Relaxed surfaces of CaThGd2As4 (I4/mmm)

Miller indices refer to the conventional cell with roughly a = 6.0 Å, c = 11.9 Å. A slab's termination, or an adsorbate's site, needn't be the most stable one. Unless it was free, the lattice is the bulk crystal's, which may come from another functional.

A (001) slab (16 As, 4 Ca, 8 Gd and 4 Th atoms), relaxed in r2SCAN with the first 16 atoms held:
32
Lattice="8.4152 0 0 0 8.4152 0 0 0 24.6354" pbc="T T F"
As 0 0 10.752
As 4.208 0 10.847
Gd 2.104 2.104 10.799
Gd 6.311 2.104 10.799
As 0 4.208 10.847
As 4.208 4.208 10.752
Gd 2.104 6.311 10.799
Gd 6.311 6.311 10.799
Ca 0 0 13.789
Th 4.208 0 13.789
As 2.104 2.104 13.789
As 6.311 2.104 13.789
Th 0 4.208 13.789
Ca 4.208 4.208 13.789
As 2.104 6.311 13.789
As 6.311 6.311 13.789
As 2.104 2.104 7.829
As 6.311 2.104 7.829
As 2.104 6.311 7.829
As 6.311 6.311 7.829
Th 0 0 7.888
Ca 4.208 0 7.889
Ca 0 4.208 7.889
Th 4.208 4.208 7.888
Gd 2.104 2.104 16.678
Gd 6.311 2.104 16.678
Gd 2.104 6.311 16.678
Gd 6.311 6.311 16.678
As 4.208 0 16.75
As 0 4.208 16.75
As 0 0 16.924
As 4.208 4.208 16.924

A (100) slab (32 As, 8 Ca, 16 Gd and 8 Th atoms), relaxed in r2SCAN:
64
Lattice="11.9008 0 0 0 11.9577 0 0 0 24.5456" pbc="T T F"
As 0.002 0 7.642
As 5.953 0 7.642
As 2.978 2.922 7.832
As 8.928 2.922 7.832
As 0.002 5.979 7.805
As 5.952 5.979 7.805
As 2.978 9.036 7.832
As 8.928 9.036 7.832
Th 2.978 0 7.888
Th 8.928 0 7.888
Gd 0.003 3.022 7.935
Gd 5.953 3.022 7.935
Ca 2.977 5.979 7.851
Ca 8.927 5.979 7.851
Gd 0.003 8.936 7.935
Gd 5.953 8.936 7.935
Ca 0.001 0 10.741
Ca 5.951 0 10.741
As 2.976 0 10.765
As 8.927 0 10.765
As 0.001 3.029 10.799
Gd 2.976 3.007 10.774
As 5.951 3.029 10.799
Gd 8.926 3.007 10.774
Th 0.001 5.979 10.762
As 2.976 5.979 10.839
Th 5.951 5.979 10.762
As 8.926 5.979 10.839
As 0.001 8.929 10.799
As 5.951 8.929 10.799
Gd 2.976 8.951 10.774
Gd 8.926 8.951 10.774
As -0.001 0 13.707
As 5.95 0 13.707
As 2.974 2.95 13.746
As 8.925 2.95 13.746
As 2.974 9.008 13.746
As 8.925 9.008 13.746
Th 2.974 0 13.784
Th 8.925 0 13.784
Gd -0.001 2.972 13.772
Gd 5.95 2.972 13.772
As -0.001 5.979 13.781
Ca 2.974 5.979 13.805
As 5.949 5.979 13.781
Ca 8.925 5.979 13.805
Gd -0.001 8.986 13.772
Gd 5.95 8.986 13.772
Gd 2.973 2.957 16.61
Gd 8.923 2.957 16.61
Gd 2.973 9.001 16.61
Gd 8.923 9.001 16.61
As 2.973 0 16.741
Ca 5.949 0 16.695
As 8.924 0 16.741
Ca 11.899 0 16.695
As 5.948 3.057 16.714
As 11.898 3.057 16.714
Th 5.948 5.979 16.657
Th 11.898 5.979 16.657
As 5.948 8.901 16.714
As 11.898 8.901 16.714
As 2.973 5.979 16.904
As 8.923 5.979 16.904
